Computed properties of Mn3MoRu2 (P4/mmm)

This crystal was derived from Hf3MoRu2 (P4/mmm; itself a constructed crystal) by replacing Hf by Zr, then replacing Zr by Mn.

The geometry is from r2SCAN (our DFT code, 500 eV cutoff) under symmetry constraints. Values from the machine-learned potential PET-OMat-S follow a separate relaxation.

Computing times, on virtual CPUs of a shared AMD EPYC server
Method | k-points | One run
r2SCAN (our DFT code) | 12×12×4 | 97 s on 1 CPU
LAK (VASP) | 12×12×4 | not given
TM (VASP) | 12×12×4 | not given
PET-OMat-S | n/a | under 1 s on 1 CPU
One run is the wall time to compute the 6-atom cell from scratch, at fixed geometry with those k-points, plus any analysis of its bands, orbitals and charges, which differs between methods.

r2SCAN tends to overstate a metal's moments. The formation energy's elemental references include antiferromagnetic fcc Mn. Bulk Mn3MoRu2 was computed with parallel spins. At its relaxed geometry under PBEsol, the lower of two antiparallel starts ends about 15 meV per magnetic atom higher, and no other order was tried. That test may not hold for r2SCAN, which finds much larger moments.

The crystal is tetragonal, P4/mmm (No. 123), with a = 3.052 Å, c = 8.859 Å. Its sites are Mo 1d (1/2, 1/2, 1/2); Ru 2h (1/2, 1/2, 0.164); Mn 1a (0, 0, 0), 2g (0, 0, 0.333).

Property | Method and value
Formation energy (eV/atom) | PET-OMat-S gives 0.063
Volume per atom (Å³) | PET-OMat-S gives 13.60
Bulk modulus (GPa) | PET-OMat-S gives 183

The hybrid HSE06 in our DFT code has no result, as its electronic state failed the program's own checks.

At 0 K, r2SCAN finds no imaginary vibration at the zone centre.